Relaxed structures from a DFT study of interstitial H near the interface of amorphous SiO2 on amorphous InGaZnO4 (model 2)

They can include metastable forms and reference structures, such as a clean host or a free molecule. Learned potentials proposed many of the starting structures, and made any amorphous part.

A periodic cell (Ga40HIn40O300Si70Zn40, charge -1), relaxed in HSE06:
491
Lattice="11 11 0 -11 11 0 0 0 26.7144" pbc="T T T"
In -2.637 5.684 0.049
In -0.004 8.974 0.079
O 3.566 9.024 0.136
O -7.486 9.068 0.096
O 6.955 12.386 0.143
In -2.672 16.661 0.073
In -0.028 20.034 0.081
Zn 9.018 12.151 0.219
O -3.666 3.856 0.5
O -4.575 12.553 0.485
Zn -0.287 3.518 0.624
Zn -0.266 14.469 0.603
O -3.818 14.935 0.597
O -4.297 6.803 0.724
O 6.719 6.873 0.733
O -1.246 10.526 0.846
O -4.232 9.368 0.888
O 6.784 9.434 0.895
Zn -5.277 10.945 0.851
O 9.736 10.554 0.989
Zn 5.863 11.102 0.964
Ga -8.509 10.54 1.137
Ga 2.554 10.516 1.098
Zn 2.675 7.549 1.208
Zn 2.662 18.584 1.228
O -1.245 18.864 1.342
O -1.252 7.855 1.362
Zn 2.349 2.587 1.73
O 3.966 6.248 1.718
Zn 2.372 13.579 1.714
O 3.947 17.272 1.719
O -1.478 2.392 1.768
O 1.465 9.179 1.795
O 4.206 11.035 1.816
O 1.434 20.173 1.812
O -6.853 10.945 1.863
O 0.984 4.086 2.031
O 1.083 15.117 1.997
O -1.941 5.328 2.065
O 1.564 11.877 2.111
O -1.257 13.576 2.059
O -1.95 16.351 2.081
In -2.526 9.27 2.228
Zn -0.525 11.761 2.167
O -9.403 11.889 2.171
In 8.483 9.232 2.269
Zn -0.307 6.549 2.377
Zn -0.31 17.568 2.369
Zn -0.451 0.744 2.453
In -3.08 3.426 2.603
In -5.286 6.646 2.594
In 5.741 6.644 2.59
In -3.108 14.409 2.574
O 1.496 6.837 2.916
O 3.578 14.352 2.927
O 1.479 17.849 2.953
O -7.536 14.326 3.054
In 2.861 5.271 3.221
In 2.807 16.24 3.187
O -3.547 7.65 3.427
O 6.611 13.029 3.388
O 7.45 7.651 3.456
Ga -6.438 10.258 3.526
Ga 4.548 10.272 3.504
O 8.925 10.813 3.543
O -2.017 10.869 3.452
O -4.363 13.091 3.522
O -4.239 5.074 3.638
Ga 1.634 8.582 3.627
O 3.525 8.765 3.716
In -0.004 14.54 3.677
O -4.249 16.081 3.651
Ga 1.626 19.592 3.652
In 0.092 3.62 3.834
Ga -2.522 5.999 3.801
O -7.477 8.756 3.754
O -4.62 10.212 3.768
O 6.347 10.214 3.752
Ga -2.506 16.974 3.835
Zn 4.811 13.419 4.029
Zn 1.905 11.785 4.124
Zn -6.186 13.41 4.056
O 0.148 1.653 4.262
Zn -9.083 11.847 4.286
O -1.84 4.057 4.381
O 4.44 6.274 4.431
O -0.941 6.71 4.414
Ga -3.6 11.672 4.413
Ga 7.354 11.671 4.42
O -1.843 15.117 4.426
O 4.438 17.261 4.42
O -0.953 17.768 4.432
O -7.131 11.63 4.546
O 3.814 11.647 4.49
O 0.337 12.756 4.53
O 0.918 10.006 4.592
O 0.924 21.021 4.624
O 1.534 4.676 5.098
Zn -4.117 8.68 5.104
Zn 6.864 8.69 5.113
Zn -0.823 11.201 5.067
O 1.557 15.648 5.075
Zn 10.08 11.111 5.156
Ga -5.251 16.151 5.334
Ga 5.732 16.154 5.321
Ga -7.29 7.716 5.458
Ga 3.714 7.736 5.464
O 1.779 7.789 5.53
O -2.343 12.329 5.638
O -6.433 14.685 5.62
O 4.569 14.675 5.598
O 1.777 18.787 5.562
O 8.6 12.338 5.653
O -5.967 9.02 5.961
O 5.014 9.039 5.961
Ga 2.772 3.654 6.145
In 0.244 6.359 6.109
O -4.362 6.727 6.127
O -2.705 9.561 6.092
O 8.274 9.579 6.122
In 0.268 17.303 6.068
O 6.639 6.726 6.15
O 6.126 11.98 6.246
Ga 2.77 14.66 6.158
O -4.814 11.962 6.295
O -8.667 12.854 6.275
In -1.994 3.239 6.387
O -3.951 4.229 6.398
In -1.938 14.244 6.385
O -3.936 15.228 6.414
Ga 1.092 9.5 6.452
In -6.665 11.062 6.546
In 4.226 11.165 6.538
O 2.539 12.838 6.519
Ga 1.094 20.492 6.471
O 0.017 10.99 6.91
O -0.001 21.993 6.921
O 3.94 6.717 7.05
O -1.454 5.318 7.09
O -1.435 16.312 7.113
O 3.956 17.721 7.052
Ga -3.268 5.795 7.313
O -8.302 9.899 7.277
O 2.692 9.876 7.274
Zn -3.116 11.385 7.27
Zn 7.808 11.381 7.283
Zn -4.815 13.699 7.282
Zn 6.137 13.707 7.262
Ga -3.253 16.788 7.326
Ga 0.877 1.516 7.404
O -0.16 3.024 7.398
O -0.132 8.336 7.435
Ga 0.914 12.501 7.408
O -0.115 14.016 7.432
Zn -5.438 7.763 7.49
Zn 5.552 7.768 7.482
O -0.138 19.363 7.462
Ga -1.953 8.837 7.557
Ga -1.957 19.842 7.577
O 2.803 4.141 7.907
O 2.808 15.178 7.917
O -2.923 13.283 8.129
O 8.029 13.274 8.131
O 1.044 6.109 8.171
O 1.044 17.133 8.172
O -2.793 7.399 8.333
O -2.782 18.395 8.349
Ga 2.951 5.974 8.377
Ga 2.948 16.997 8.378
Zn -0.084 4.545 8.598
O -6.608 11.63 8.614
O 4.427 11.591 8.628
Zn -0.056 15.552 8.61
O -2.617 10.117 8.776
O 8.357 10.12 8.792
Zn 3.293 13.511 8.846
Zn -7.679 13.525 8.878
O -5.59 14.081 9.013
O 5.386 14.079 9
O -3.836 5.268 9.058
O 5.415 8.707 9.083
O -5.577 8.768 9.053
O 1.622 12.446 9.124
O -9.368 12.483 9.086
O -3.819 16.265 9.077
Ga 0.639 7.821 9.222
In -7.464 9.711 9.183
In 3.554 9.694 9.175
Ga 0.631 18.833 9.222
O 2.547 7.74 9.559
O 2.546 18.76 9.569
Ga -2.411 2.701 9.804
O 4.147 5.759 9.829
Ga -2.323 6.196 9.811
Ga -2.394 13.718 9.809
O 4.155 16.789 9.825
Ga -2.308 17.2 9.827
Ga -5.355 15.667 9.923
Ga 5.626 15.664 9.908
Zn -1.169 10.585 10.009
Zn 9.816 10.582 10.023
O -1.529 4.396 10.129
O 0.476 9.562 10.056
O -1.514 15.406 10.148
O 0.48 20.583 10.058
O -1.058 1.517 10.195
O -0.703 7.078 10.228
O -1.07 12.513 10.242
In -3.962 8.997 10.278
In 7.036 8.986 10.286
O -0.697 18.094 10.252
In -5.711 12.369 10.405
In 5.272 12.365 10.406
Ga 0.673 1.996 10.536
Ga 0.669 12.992 10.557
O 3.695 13.652 10.845
O 1.038 3.788 10.912
O -7.298 13.644 10.857
O 1.031 14.786 10.932
Ga 3.668 7.075 11.149
O 3.463 10.543 11.066
O -7.534 10.554 11.071
O -3.65 13.183 11.099
O 7.347 13.162 11.103
O -3.154 7.16 11.166
Ga 3.664 18.081 11.155
O -3.149 18.154 11.187
O 6.082 10.648 11.295
O -4.9 10.661 11.294
O -2.285 9.753 11.519
O 8.708 9.751 11.53
Ga 2.741 3.895 11.69
In 1.549 10.103 11.744
Ga 2.738 14.891 11.694
O 5.923 15.761 11.736
In -9.452 10.104 11.751
O -5.08 15.763 11.755
Zn -0.436 4.677 11.906
O -5.74 7.869 11.893
O 5.256 7.859 11.908
Zn -0.436 15.682 11.931
O 0.906 1.094 12.112
O 0.914 12.09 12.133
In -1.364 7.958 12.228
O 2.977 5.668 12.259
O 2.666 8.248 12.288
O 2.977 16.668 12.26
In -1.368 18.96 12.251
O 2.675 19.256 12.306
In -3.348 11.434 12.405
In 7.61 11.409 12.432
Zn -4.089 14.401 12.685
Zn 6.91 14.399 12.668
O -0.259 6.313 12.832
In -4.337 6.436 12.754
In -6.627 9.643 12.754
In 4.365 9.637 12.756
In -4.337 17.438 12.776
O -0.258 17.318 12.856
Zn 1.431 7.035 13.181
Zn 1.432 18.044 13.196
O 0.276 9.063 13.298
O 0.28 20.064 13.311
O 2.629 3.407 13.464
O -4.793 12.82 13.49
O 6.186 12.838 13.494
O 2.623 14.408 13.471
O -0.659 3.439 13.609
O -2.923 4.717 13.554
O -0.668 14.455 13.644
O -2.934 15.722 13.586
O -2.859 7.582 13.817
O -8.589 10.496 13.805
O 2.425 10.463 13.807
O -2.861 18.584 13.847
In 0.972 2.107 13.888
O 8.913 11.625 13.902
O -2.049 11.699 13.874
In 0.956 13.115 13.9
O -5.444 10.468 14.19
O 5.57 10.48 14.176
In 3.465 5.089 14.275
In 3.463 16.087 14.277
O -5.719 6.208 14.418
O 5.272 6.22 14.432
Si 1.114 9.844 14.481
Si 1.115 20.855 14.489
Si -1.822 4.069 14.576
Si -1.833 15.079 14.613
Si -5.384 11.978 14.749
Si 5.607 11.986 14.752
O -10.859 11.053 15.02
O 0.151 11.056 15.006
O 2.157 6.493 15.084
O 2.172 17.501 15.097
Si 9.506 10.925 15.188
Si -1.487 10.965 15.157
O 4.16 12.538 15.239
O -6.824 12.558 15.228
Si -2.836 8.09 15.349
O -2.032 9.472 15.347
O -2.672 2.989 15.438
O 9.013 9.418 15.424
Si -2.859 19.074 15.386
O -2.693 14.013 15.486
O -6.966 8.226 15.616
O 4.004 8.23 15.625
O 1.652 2.454 15.735
O -1.131 4.984 15.746
Si -5.698 7.225 15.711
Si 5.283 7.243 15.72
O 1.643 13.447 15.749
O -4.394 8.129 15.813
O 6.571 8.174 15.803
O 1.409 8.897 15.751
O -1.137 15.99 15.786
O 1.44 19.911 15.753
O -4.403 12.116 16.046
O 6.588 12.137 16.048
Si 2.5 7.759 16.051
Si -7.822 13.419 16.133
Si 3.168 13.408 16.143
Si 2.528 18.771 16.054
O 3.881 3.995 16.169
O 3.873 14.983 16.165
O -2.125 7.205 16.477
O 9.16 11.737 16.532
O -1.822 11.756 16.516
Si -3.027 12.823 16.517
Si 7.979 12.829 16.496
O -2.254 18.138 16.535
O -5.908 6.214 16.957
O 5.085 6.234 16.972
Si -1.592 5.812 17.06
Si -1.603 16.794 17.114
Si 4.671 4.747 17.431
Si 4.651 15.74 17.43
O 2.527 7.498 17.629
O 2.564 18.531 17.635
O -7.809 12.949 17.665
O 3.19 12.949 17.68
O -5.039 14.914 17.824
O -2.756 5.05 17.88
O 5.919 14.891 17.859
O -3.069 13.355 18.041
O 7.959 13.409 18.002
O -2.673 15.977 18.007
O -0.438 6.149 18.142
O -0.43 17.216 18.146
O 0.769 0.793 18.397
O 0.784 11.775 18.42
Si -3.596 3.828 18.503
Si -3.598 14.781 18.554
O 3.683 4.807 18.677
O 3.643 15.836 18.658
Si -8.958 12.772 18.776
Si 2.053 12.759 18.802
O 1.423 3.187 19.249
Si 2.572 7.897 19.193
O -1.087 9.758 19.233
Si 2.602 18.926 19.2
O -1.116 20.793 19.242
O 1.434 14.17 19.282
O 2.987 9.433 19.449
O -7.982 9.459 19.465
Si 10.873 11.065 19.549
Si -0.113 11.036 19.562
Si -0.148 6.525 19.697
Si -0.124 17.563 19.705
O 1.132 7.499 19.781
O 1.162 18.528 19.783
O 3.658 7.034 19.998
O -8.09 12.08 19.957
O 2.927 12.053 19.973
O 3.681 18.053 20.004
O -3.613 3.89 20.108
Si 3.811 16.462 20.149
Si 3.806 5.447 20.166
O -3.704 14.806 20.158
O -1.049 1.151 20.34
O -1.321 7.409 20.398
O -1.056 12.101 20.351
O -1.278 18.451 20.432
O 0.113 5.125 20.486
Si -8.427 10.61 20.523
Si 2.582 10.579 20.528
O 0.139 16.151 20.473
Si 1.262 3.986 20.646
Si -1.699 8.975 20.56
O -10.023 10.509 20.605
O 0.985 10.502 20.639
Si -1.681 20.011 20.591
Si 1.277 15.006 20.659
O 5.264 16.232 20.73
O -5.76 16.236 20.797
O -3.295 9.068 20.882
O 7.73 9.072 20.948
O 2.637 4.757 21.027
O 2.661 15.769 21.031
Si -4.519 15.433 21.415
Si 6.523 15.466 21.352
O 1.005 2.859 21.77
O -1.161 9.925 21.812
O 9.849 10.002 21.819
Si -1.555 11.543 21.799
Si 9.426 11.612 21.785
O 1.011 13.906 21.805
O -3.17 11.514 21.922
O 7.808 11.557 21.887
O 3.224 10.43 21.973
O -7.822 10.498 21.985
O -3.637 5.52 22.207
O -5.353 9.959 22.207
Si -3.757 9.999 22.162
Si 7.284 10.03 22.21
O 5.947 14.257 22.243
O -3.624 16.479 22.22
O 5.694 9.906 22.292
O -5.117 14.273 22.353
O -0.936 1.544 22.931
O -0.854 12.439 22.929
Si -6.584 10.638 22.991
Si 4.439 10.62 22.999
Si 0.487 2.29 23.18
Si 0.514 13.26 23.188
O 4.861 12.138 23.313
O -1.422 4.882 23.396
O -2.067 7.327 23.414
O -6.163 12.134 23.388
O -1.383 15.987 23.407
O -2.182 18.405 23.361
Si -2.732 5.842 23.504
Si -2.737 16.883 23.507
O -3.23 9.57 23.63
Si 5.357 13.637 23.59
O 7.877 9.739 23.695
Si -5.747 13.655 23.691
O -9.612 12.243 24.039
O 1.5 12.265 24.018
O 0.536 3.535 24.197
O 0.821 6.11 24.224
O -7.133 14.388 24.178
O 4.039 14.421 24.163
O -7.026 9.893 24.336
O 0.43 14.449 24.255
O 0.924 16.971 24.297
Si -2.151 8.624 24.377
O 3.987 9.948 24.382
Si -2.121 19.658 24.385
Si -0.242 4.904 24.475
Si -0.246 15.871 24.519
O 3.149 7.435 24.719
O 6.509 13.745 24.731
O 3.171 18.376 24.742
O -3.48 5.595 24.88
O -0.78 9.269 24.879
O -4.69 13.828 24.896
O -3.463 16.638 24.893
O -0.685 20.15 24.851
H -2.774 11.975 25.038
Si 1.973 6.478 25.299
Si -7.004 8.643 25.341
O 5.577 8.242 25.439
Si 4.017 8.664 25.353
Si 2.05 17.389 25.377
O -5.443 8.22 25.452
Si 1.196 1.313 25.663
Si 3.36 3.644 25.689
Si 1.379 12.296 25.65
Si 3.555 14.589 25.695
O 2.615 5.061 25.817
O -2.853 8.105 25.775
O 8.157 8.182 25.779
O 2.812 16.003 25.882
O -0.769 4.917 26.026
Zn -1.717 11.621 26.052
O -0.8 15.876 26.058
O -0.241 1.867 26.155
O 1.701 10.822 26.201
O 2.52 13.4 26.235
O 2.331 2.445 26.258
O -9.464 10.867 26.279
O -0.019 12.79 26.277
Si 6.413 13.857 26.349
O 1.279 7.233 26.543
Si -4.276 8.143 26.53
Si 6.739 8.208 26.535
Si -4.848 13.946 26.517
O 4.847 14.259 26.644
O 1.31 18.156 26.583
O -6.392 14.513 26.71
